Relaxed structures: amorphous B46H27N27 at 2.744 g/cm³

A learned potential made each cell by melting and quenching, and DFT then relaxed it at 0 K.

A cell of the glass, at a fixed density (B56H33N33), relaxed in r2SCAN+rVV10:
122
Lattice="8.7337 0 0 0 8.7337 0 0 0 8.7337" pbc="T T T"
B 5.078 0.274 0.186
B 0.817 0.977 0.177
B 8.096 3.451 0.179
B 2.168 4.57 0.314
H 1 4.804 0.301
H 0.422 8.627 0.288
B 5.433 4.773 0.409
B 5.002 3.251 0.598
H 4.746 6.652 0.645
B 6.609 8.386 0.567
B 6.641 2.833 0.714
N 2.188 3.131 0.731
H 4.104 8.57 0.656
B 0.663 2.539 0.777
B 2.374 6.9 0.899
B 2.939 0.435 1.252
B 6.051 1.113 1.267
H 6.136 5.398 1.343
B 8.23 6.623 1.335
N 2.379 5.501 1.447
B 5.01 5.906 1.543
H 0.474 7.33 1.502
H 4.647 2.885 1.642
H 8.511 0.327 1.676
B 7.962 2.868 1.738
N 7.017 7.497 1.726
B 3.315 2.847 1.793
N 2.707 7.887 1.797
B 7.313 0.226 2.065
B 0.196 1.469 2.089
N 3.369 1.41 2.247
N 8.483 5.482 2.323
B 4.94 0.976 2.533
B 1.267 5.234 2.465
B 3.731 5.27 2.467
B 5.784 7.032 2.533
B 7.634 4.235 2.627
H 1.191 3.102 2.732
N 3.628 3.774 2.938
H 6.485 4.48 2.877
H 6.074 2.634 2.968
B 3.424 7.609 3.094
N 4.905 8.28 3.053
H 7.161 0.439 3.181
N 0.971 1.349 3.33
N 1.337 3.929 3.295
H 1.572 6.149 3.297
H 0.188 8.338 3.296
B 2.475 1.152 3.539
N 5.484 2.014 3.544
N 3.43 6.213 3.531
B 0.249 6.213 3.58
H 7.788 3.761 3.785
B 4.396 2.938 3.976
N 0.056 7.588 3.953
H 1.749 8.071 4.046
H 7.661 1.728 4.059
B 2.61 3.632 4.056
N 6.079 6.663 4.096
N 2.689 8.467 4.081
B 0.209 3.993 4.256
H 7.078 6.652 4.256
B 5.606 8.07 4.336
B 0.122 1.612 4.541
B 6.427 1.575 4.643
N 3.004 2.173 4.554
H 4.753 3.693 4.745
N 0.141 5.333 4.705
H 6.293 4.004 4.759
B 3.668 5.795 4.918
N 6.372 0.225 5.142
N 2.841 4.521 5.24
B 5.378 5.811 5.17
N 0.197 2.931 5.273
B 8.595 7.938 5.293
H 1.911 4.895 5.393
H 7.281 5.041 5.449
H 4.415 8.172 5.447
H 6.534 2.392 5.485
N 6.335 4.664 5.522
H 1.864 6.65 5.54
B 3.18 8.149 5.451
H 7.974 2.979 5.647
N 0.071 0.607 5.682
N 2.835 6.734 5.833
B 2.688 1.741 5.939
H 1.087 0.526 5.978
H 4.769 2.737 6.027
B 0.217 5.62 6.045
H 5.785 6.674 6.099
N 8.695 6.973 6.329
N 2.556 0.364 6.381
H 4.417 1.074 6.471
B 6.514 0.294 6.614
B 3.202 3.953 6.596
B 0.806 3.18 6.705
N 4.626 3.403 6.772
N 2.292 2.768 6.864
B 6.054 4.017 6.883
B 8.155 0.987 7.019
N 0.47 4.622 6.963
B 5.14 0.883 7.349
B 2.908 6.353 7.282
B 5.391 6.52 7.259
H 4.203 6.644 7.352
B 7.054 2.775 7.717
B 8.333 7.215 7.664
B 2.418 8.619 7.728
B 0.007 2.257 7.84
N 2.97 4.938 7.769
N 5.943 5.234 7.818
B 5.812 8.025 7.759
B 7.412 8.469 7.861
B 4.342 2.574 8.001
H 6.906 5.583 8.105
N 2.34 7.272 8.208
B 2.759 2.299 8.275
H 3.877 4.896 8.256
B 8.733 4.872 8.306
B 5.722 1.893 8.543
N 8.274 6.203 8.634
N 2.317 0.917 8.711

A cell of the glass, at a fixed density (B56H33N33), relaxed in r2SCAN+rVV10:
122
Lattice="8.7337 0 0 0 8.7337 0 0 0 8.7337" pbc="T T T"
B 5.081 0.846 0.011
H 4.568 5.259 0.026
H 3.06 1.256 0.175
H 5.325 1.946 0.162
H 0.531 5.391 0.207
B 0.822 0.301 0.273
H 1.505 1.252 0.347
B 0.84 2.974 0.348
B 8.107 5.329 0.34
H 5.22 6.985 0.546
B 7.003 3.116 0.617
H 1.72 6.002 0.749
N 3.863 3.143 0.891
N 7.328 6.482 0.892
B 6.782 8.728 0.909
H 5.508 5.112 0.954
B 2.878 5.914 0.984
H 4.098 2.199 1.095
N 3.279 7.498 1.101
N 7.508 4.329 1.268
N 5.404 0.226 1.37
B 8.282 0.288 1.385
B 4.731 7.629 1.512
B 6.452 5.34 1.608
N 1.093 3.146 1.693
B 7.975 7.41 1.838
B 0.751 8.117 1.781
H 2.33 1.63 1.905
H 1.656 3.967 1.89
H 8.173 4.155 2.008
N 6.375 2.414 2.097
B 3.586 3.835 2.074
B 2.346 8.24 2.125
N 3.156 5.156 2.208
H 5.784 3.208 2.358
H 0.88 6.274 2.406
B 5.43 1.156 2.53
N 2.581 0.962 2.652
B 0.469 2.591 2.848
N 5.001 7.033 2.822
B 8.582 0.964 2.896
H 7.583 7.703 3.008
B 3.914 1.632 3.124
B 7.5 2.365 3.118
B 5.985 5.824 3.073
N 3.719 3.066 3.233
N 0.986 5.593 3.153
H 4.089 6.761 3.183
H 2.217 7.71 3.246
B 2.399 5.427 3.452
B 1.377 1.301 3.585
H 4.721 4.219 3.63
B 7.407 6.678 3.667
N 6.03 0.359 3.849
B 8.507 5.41 3.868
B 5.887 7.544 3.943
B 8.377 3.6 4.045
H 4.038 8.519 4.048
N 5.233 5.005 4.074
B 7.347 0.946 4.152
B 1.285 2.831 4.301
H 2.431 4.535 4.344
B 2.843 3.398 4.37
B 0.253 0.278 4.52
B 4.687 0.617 4.527
H 3.947 1.621 4.452
N 2.994 6.365 4.466
B 2.256 7.563 4.623
B 7.228 2.525 4.849
H 5.159 2.542 4.905
B 4.294 5.882 4.951
H 2.751 8.54 5.001
B 8.383 6.724 5.078
N 0.809 7.734 5.226
B 1.099 1.536 5.304
N 5.3 7.062 5.325
B 5.648 4.44 5.383
B 0.051 2.866 5.53
N 5.897 2.98 5.451
B 8.242 4.941 5.539
B 8.112 1.273 5.662
H 1.933 5.807 5.819
B 3.46 3.647 5.915
N 6.816 5.061 5.982
H 7.539 7.153 5.964
N 4.588 0.536 6.085
H 2.224 3.669 6.09
N 4.218 4.948 6.12
B 6.376 6.48 6.192
B 4.459 7.837 6.257
N 0.149 3.986 6.449
N 1.901 1.045 6.494
B 1.138 8.425 6.663
N 1.944 5.579 6.82
B 5.807 0.963 6.928
B 3.479 1.305 6.896
B 7.8 0.403 7.023
B 5.551 2.619 6.966
N 3.933 2.761 7.047
B 1.471 4.157 6.968
H 8.311 8.035 7.009
H 1.561 1.676 7.249
B 3.456 5.78 7.198
N 3.702 7.244 7.24
H 1.276 6.187 7.25
B 6.683 4.942 7.51
N 6.157 6.311 7.586
H 8.147 2.872 7.69
H 7.923 4.985 7.882
B 6.566 0.057 8.036
N 6.121 3.608 8.078
N 1.463 7.99 8.085
N 1.797 3.401 8.154
N 3.612 0.672 8.287
B 3.264 3.575 8.388
H 1.134 7.089 8.44
B 3.067 7.994 8.357
N 3.58 5.158 8.523
B 7.983 0.997 8.616
H 5.261 3.798 8.601
N 8.18 2.488 8.653
B 6.392 7.134 8.688

A cell of the glass, at a fixed density (B56H33N33), relaxed in r2SCAN+rVV10:
122
Lattice="8.7337 0 0 0 8.7337 0 0 0 8.7337" pbc="T T T"
H 8.119 3.267 0.226
N 8.337 0.263 0.297
N 4.397 3.545 0.284
B 3.23 8.271 0.278
H 3.008 1.972 0.396
H 4.624 2.543 0.407
B 0.541 3.399 0.359
H 3.403 3.604 0.477
N 1.946 0.029 0.741
B 7.058 5.694 0.701
N 5.668 6.367 0.65
B 5.669 7.861 0.683
N 0.964 4.813 0.82
N 3.173 5.812 0.896
N 4.349 8.428 0.984
B 2.266 1.562 1.19
N 1.02 2.383 1.431
B 5.034 4.241 1.484
B 2.269 4.923 1.507
B 8.024 8.053 1.523
B 8.657 1.366 1.588
N 6.561 4.398 1.568
B 4.564 5.797 1.614
N 7.99 6.472 1.646
N 6.579 8.379 1.83
B 6.368 1.154 1.952
N 7.469 2 1.975
H 2.616 6.783 2.017
N 5.078 1.658 2.067
B 0.309 5.431 2.139
B 4.204 0.479 2.241
B 1.758 8.553 2.265
B 7.318 3.377 2.446
H 6.464 5.052 2.358
N 0.283 0.118 2.46
N 2.792 0.962 2.488
H 4.428 3.821 2.51
H 7.446 6.487 2.513
N 2.381 4.116 2.719
B 1.16 3.25 2.755
N 2.212 7.245 2.878
B 4.979 2.755 3.001
N 8.534 4.18 2.955
B 6.081 7.699 3.144
B 4.81 6.416 3.236
H 8.654 0.148 3.414
B 1.125 6.276 3.4
N 6.28 3.262 3.588
B 4.601 8.314 3.623
B 2.821 1.675 3.712
H 6.496 1.208 3.751
H 6.083 4.237 3.799
B 3.343 7.232 3.84
H 0.494 7.329 3.812
N 1.478 2.298 3.912
B 6.574 6.195 4.043
H 0.763 1.603 4.105
B 6.098 0.249 4.245
N 4.034 2.44 4.198
B 2.64 4.545 4.171
B 7.898 5.083 4.197
B 7.127 7.71 4.44
B 3.796 5.739 4.538
H 7.949 1.894 4.573
B 8.453 6.795 4.591
N 1.487 5.39 4.661
H 2.625 0.648 4.819
B 5.33 5.552 4.886
H 0.703 0.314 5.02
B 6.569 2.817 4.985
B 3.478 8.5 4.967
B 0.477 4.49 5.124
B 1.73 3.027 5.17
B 3.427 3.405 5.215
H 5.57 4.481 5.283
B 5.044 2.214 5.432
B 3.029 6.982 5.458
B 4.946 0.438 5.685
B 7.754 3.999 5.742
B 6.276 6.762 5.685
B 7.987 2.11 5.769
B 6.588 8.64 5.761
H 2.374 2.28 5.856
B 1.622 6.319 5.966
N 0.304 7.122 5.969
B 0.298 8.697 6.09
B 4.52 6.257 6.182
B 0.461 3.182 6.26
H 6.955 6.15 6.395
N 7.666 0.705 6.467
N 4.233 3.143 6.458
B 3.93 7.85 6.557
H 8.436 6.727 6.695
B 5.531 7.928 6.792
H 2.137 0.533 6.895
B 4.273 1.698 6.933
H 1.92 4.607 7.124
N 1.187 0.375 7.177
H 3.201 1.3 7.164
H 6.387 2.856 7.232
B 7.338 4.653 7.192
N 1.766 5.573 7.347
N 4.292 5.436 7.369
H 2.168 7.668 7.484
B 4.743 4.065 7.579
H 1.018 1.945 7.663
N 1.102 2.99 7.696
H 2.122 3.06 7.651
N 6.273 3.753 7.695
H 5.025 1.491 7.811
N 3.127 7.555 7.779
B 7.261 0.622 7.999
H 6.993 7.369 7.986
B 3.129 5.999 8.118
N 6.316 8.148 8.055
N 7.866 5.539 8.154
H 6.726 1.606 8.38
B 0.638 5.762 8.399
B 0.897 0.04 8.506
H 5.267 6.087 8.461
H 6.502 3.549 8.664
H 0.812 6.931 8.705

A cell of the glass, at a fixed density (B56H33N33), relaxed in r2SCAN+rVV10:
122
Lattice="8.7337 0 0 0 8.7337 0 0 0 8.7337" pbc="T T T"
B 7.176 3.101 0.139
N 1.552 1.026 0.201
H 4.584 5.659 0.237
H 4.876 7.355 0.17
H 3.595 0.23 0.284
H 2.522 2.923 0.419
N 8.688 3.068 0.436
N 3.902 1.179 0.54
B 0.157 1.474 0.54
B 1.343 8.237 0.475
H 6.387 4.958 0.609
B 2.37 6.963 0.637
B 4.755 3.738 0.655
H 6.729 2.106 0.758
B 2.673 5.166 0.828
B 5.874 7.462 0.806
H 0.259 8.014 0.778
N 6.272 4.001 0.939
H 3.416 7.44 0.87
B 2.565 1.836 0.985
N 4.149 5.065 0.958
N 6.12 0.26 1.109
N 0.114 5.631 1.234
H 4.431 2.962 1.493
B 4.859 0.833 1.579
B 0.288 4.003 1.619
B 1.506 5.883 1.717
N 8.483 1.047 1.98
H 7.689 7.761 2.012
B 1.892 4.212 2.083
H 7.217 6.127 2.145
N 5.406 6.878 2.118
B 7.243 0.109 2.171
B 4.562 5.584 2.302
B 6.525 3.806 2.425
H 0.751 7.742 2.408
H 8.282 1.872 2.538
H 1.968 0.39 2.569
B 2.348 2.551 2.625
H 6.198 2.655 2.592
H 4.876 7.617 2.579
N 7.983 4.076 2.731
B 8.223 5.616 2.671
B 0.709 0.116 2.761
H 2.784 7.647 2.808
N 4.405 0.725 2.872
H 1.119 2.342 2.921
B 6.394 6.221 3.045
B 3.042 1.119 3.247
N 5.712 4.866 3.192
B 1.841 5.424 3.346
N 6.743 0.303 3.555
B 3.481 5.581 3.553
B 2.601 3.91 3.711
B 2.56 6.972 3.731
B 5.399 0.575 3.92
H 4.681 2.743 3.854
H 6.461 2.661 4.025
H 6.692 6.844 3.973
B 8.38 3.549 4.103
B 0.369 5.997 4.1
N 0.418 0.106 4.209
B 1.127 2.724 4.186
H 4.887 7.462 4.217
B 4.894 5.049 4.422
B 7.718 0.192 4.558
B 4.054 6.739 4.645
N 2.703 0.705 4.652
N 7.15 2.89 4.74
B 4.107 3.316 4.689
B 1.41 4.606 4.849
B 0.998 7.457 4.757
B 1.256 1.192 4.953
N 8.693 4.777 4.992
H 7.383 1.988 5.137
N 5.052 0.88 5.249
B 2.715 7.946 5.156
H 6.904 6.662 5.251
H 3.391 2.69 5.474
B 3.714 1.283 5.551
N 5.061 4.163 5.557
B 6.498 3.674 5.841
H 2.082 4.954 5.751
N 7.344 0.308 5.915
B 7.873 5.056 6.133
N 7.374 6.457 6.132
H 8.205 7.054 6.124
H 1.608 3.071 6.183
B 5.915 0.38 6.316
B 4.146 7 6.326
B 1.393 7.965 6.33
N 0.941 0.734 6.419
H 7.827 2.378 6.845
N 5.415 7.701 6.839
B 8.293 0.68 6.893
B 2.953 8.32 6.924
N 3.278 1.086 6.987
B 4.639 4.667 6.968
N 3.658 5.775 6.96
B 6.715 2.652 7.211
N 1.588 2.876 7.189
B 6.895 4.303 7.347
B 6.381 6.612 7.267
B 1.793 1.42 7.406
N 5.791 1.415 7.509
N 8.332 4.856 7.608
N 5.839 5.259 7.564
B 2.426 5.831 7.602
B 1.558 7.175 7.795
H 3.487 7.707 7.751
H 5.094 7.967 7.765
B 4.359 1.774 7.87
N 4.204 3.34 7.918
H 0.344 6.884 7.948
B 2.73 3.443 7.995
B 0.669 3.857 8.038
N 8.005 0.74 8.285
N 2.014 4.642 8.325
H 7.603 7.884 8.527
N 7.082 6.966 8.616
B 6.649 1.058 8.673
B 8.284 5.998 8.663

A cell of the glass, at a fixed density (B56H33N33), relaxed in r2SCAN+rVV10:
122
Lattice="8.7337 0 0 0 8.7337 0 0 0 8.7337" pbc="T T T"
B 3.881 0.809 0.068
N 0.254 7.124 0.127
N 7.054 3.56 0.265
B 5.182 6.936 0.308
B 2.06 0.109 0.511
B 5.737 2.836 0.525
B 1.698 3.165 0.486
H 4.711 4.944 0.513
B 8.679 5.73 0.516
B 2.979 2.11 0.589
H 7.418 5.84 0.607
B 4.134 3.364 0.746
N 0.725 0.723 0.765
N 5.533 5.516 0.774
B 2.962 4.446 0.998
H 7.529 8.567 1.018
H 7.551 3.522 1.144
B 3.105 6.884 1.065
B 8.668 8.176 1.107
B 4.949 0.415 1.35
H 6.472 7.921 1.4
N 0.672 3.036 1.488
N 5.453 7.803 1.532
B 3.382 0.786 1.743
B 6.036 1.642 1.669
N 2.942 5.695 1.741
B 0.633 1.705 1.848
N 2.62 8.163 1.766
N 0.257 5.375 1.883
H 7.16 1.505 1.976
B 3.412 2.503 2.141
B 5.03 2.963 2.132
H 6.955 4.559 2.219
B 5.919 5.106 2.312
B 0.304 4.057 2.355
N 0.233 7.758 2.494
B 4.602 1.434 2.742
H 2.7 3.184 2.771
B 0.321 6.357 2.883
B 1.803 7.624 2.914
H 7.164 6.488 3.043
B 5.454 7.536 3.034
H 7.157 0.06 3.057
N 5.141 4.04 3.1
N 0.508 1.325 3.159
B 2.545 6.114 3.183
N 6.188 6.264 3.194
H 1.717 4.986 3.408
H 4.4 7.629 3.527
H 7.306 2.349 3.599
B 0.41 8.713 3.56
N 0.012 3.658 3.656
N 6.397 8.578 3.69
H 1.819 8.322 3.932
B 5.69 1.071 4.033
B 0.537 2.409 4.098
H 1.986 2.488 4.202
N 8.637 6.064 4.203
N 6.596 2.218 4.325
B 5.888 3.525 4.365
B 4.256 4.161 4.394
B 2.337 4.915 4.438
H 3.227 0.494 4.5
B 4.143 1.233 4.477
B 8.312 4.684 4.582
B 6.099 5.878 4.647
B 3.427 6.163 4.587
B 2.587 3.355 4.85
N 6.795 4.569 4.922
N 4.693 5.475 4.915
N 8.556 8.439 4.871
B 6.951 8.293 5.088
B 0.002 7.046 5.173
B 4.118 2.726 5.277
H 1.729 5.452 5.339
N 0.122 2.008 5.47
N 6.479 6.999 5.55
H 1.78 0.526 5.673
B 7.323 1.959 5.68
B 0.602 0.622 5.806
H 4.002 7.683 5.835
H 4.676 5.336 5.927
N 3.257 6.986 5.873
H 2.404 7.535 5.911
B 5.072 1.029 6.017
H 2.133 3.188 5.994
N 0.091 4.421 6.03
N 6.622 0.662 6.115
B 0.755 3.141 6.218
B 7.265 4.349 6.34
N 0.491 6.786 6.448
B 0.982 5.475 6.467
N 4.514 2.242 6.651
H 4.75 0.032 6.812
N 7.041 2.922 6.76
H 2.879 0.065 6.949
H 6.009 2.839 6.923
B 6.47 6.574 6.873
H 7.852 0.209 7.041
N 0.126 0.265 7.213
H 4.222 5.288 7.188
B 3.388 6.14 7.238
N 6.681 5.277 7.285
H 3.097 3.606 7.374
B 5.96 0.211 7.461
H 1.492 1.787 7.498
N 2.05 5.436 7.519
B 0.462 7.616 7.57
B 0.916 2.82 7.776
B 7.869 2.735 8.004
B 2.212 4.056 7.973
N 6.211 7.529 7.955
B 3.033 8.404 8.035
B 4.374 2.308 8.132
B 0.251 1.334 8.234
H 1.631 5.996 8.263
H 0.14 4.902 8.439
H 7.643 1.552 8.476
N 3.723 7.03 8.459
H 7.1 7.555 8.474
B 5.568 1.221 8.731
B 6.716 5.01 8.698

A cell of the glass, at a fixed density (B56H33N33), relaxed in r2SCAN+rVV10:
122
Lattice="8.7337 0 0 0 8.7337 0 0 0 8.7337" pbc="T T T"
N 3.638 1.968 0.007
N 7.788 3.547 0.145
H 0.583 4.992 0.345
H 5.749 5.737 0.444
B 3.042 7.561 0.369
B 8.649 0.719 0.477
B 4.786 2.87 0.517
N 4.697 5.829 0.483
B 4.658 7.312 0.459
H 2.541 4.5 0.586
H 2.723 6.405 0.635
N 5.916 8.008 0.576
H 5.692 0.973 0.785
B 7.177 7.368 0.775
H 1.152 3.718 0.89
N 7.315 5.954 0.882
N 5.799 1.949 1.061
B 0.121 3.244 1.146
B 7.348 4.58 1.19
B 2.037 8.692 1.174
B 3.173 1.334 1.317
B 1.567 6.356 1.261
H 6.17 4.119 1.413
N 8.077 8.368 1.402
N 0.317 1.804 1.471
B 3.667 8.345 1.637
H 4.282 0.716 1.74
H 7.384 0.19 1.949
B 4.398 5.432 1.908
B 4.243 3.715 1.975
H 8.222 1.796 2.123
N 1.489 7.606 2.098
B 1.602 1.547 2.247
N 1.701 5.261 2.229
B 6.395 1.96 2.343
N 8.15 3.972 2.309
H 1.92 2.914 2.498
B 5.649 4.514 2.454
B 3.12 2.525 2.57
B 0.094 7.755 2.594
B 3.011 4.951 2.734
H 6.047 8.65 2.67
H 8.622 4.67 2.843
H 8.332 6.705 2.828
H 6.221 6.97 2.756
N 6.546 0.712 3.043
H 1.149 5.615 3.006
B 2.888 7.724 2.989
B 7.301 3.035 3.091
B 5.516 6.085 3.074
B 3.825 6.346 3.349
B 5.531 3.287 3.556
B 1.336 0.823 3.819
N 0.069 8.621 3.91
B 2.882 3.583 3.991
H 5.47 8.316 3.978
N 2.593 0.02 4.097
B 7.578 0.795 4.076
B 4.004 2.355 4.085
B 6.219 4.831 4.078
H 8.715 5.368 4.071
B 3.842 0.771 4.227
N 8.048 2.327 4.179
H 6.92 7.196 4.248
H 0.907 4.421 4.305
B 0.759 2.332 4.493
N 1.491 3.595 4.477
B 3.468 5.097 4.461
H 1.655 6.793 4.458
B 7.716 5.288 4.735
B 4.924 5.89 4.673
N 4.895 8.578 4.752
B 4.908 4.054 5.036
N 7.484 6.848 5.019
B 0.001 7.639 5.05
B 7.346 2.309 5.446
H 2.652 5.344 5.387
N 1.333 7.121 5.382
N 7.079 0.891 5.549
B 2.397 8.284 5.544
B 4.723 7.275 5.626
B 5.711 0.458 5.869
B 0.985 1.451 5.923
B 3.409 1.814 5.864
B 1.407 3.254 5.971
N 2.257 0.845 6.228
H 3.384 3.845 6.306
B 7.937 4.669 6.284
B 2.276 6.321 6.325
N 3.39 7.363 6.328
B 6.83 6.807 6.355
B 8.286 0.701 6.511
N 4.823 1.603 6.505
N 2.803 3.03 6.498
B 5.405 3.172 6.55
N 7.061 3.198 6.522
H 8.512 8.202 6.494
N 5.867 7.842 6.682
N 0.646 4.255 6.802
H 4.258 5.527 7.039
N 7.377 5.767 7.125
B 1.643 5.293 7.511
H 3.215 0.36 7.583
H 0.398 3.745 7.651
B 3.666 7.946 7.704
B 4.396 0.967 7.815
H 1.624 0.696 7.895
B 7.478 2.669 7.872
N 7.798 1.177 7.956
B 2.62 2.903 8.013
N 5.144 3.769 7.982
B 5.365 8.354 8.001
H 6.839 0.803 8.091
H 6.019 4.272 8.112
B 4.168 4.946 8.062
H 1.523 2.483 8.213
H 7.892 7.481 8.244
H 0.979 7.986 8.212
N 2.734 4.429 8.327
B 8.028 6.239 8.348
N 1.171 0.151 8.649
N 0.781 5.913 8.667
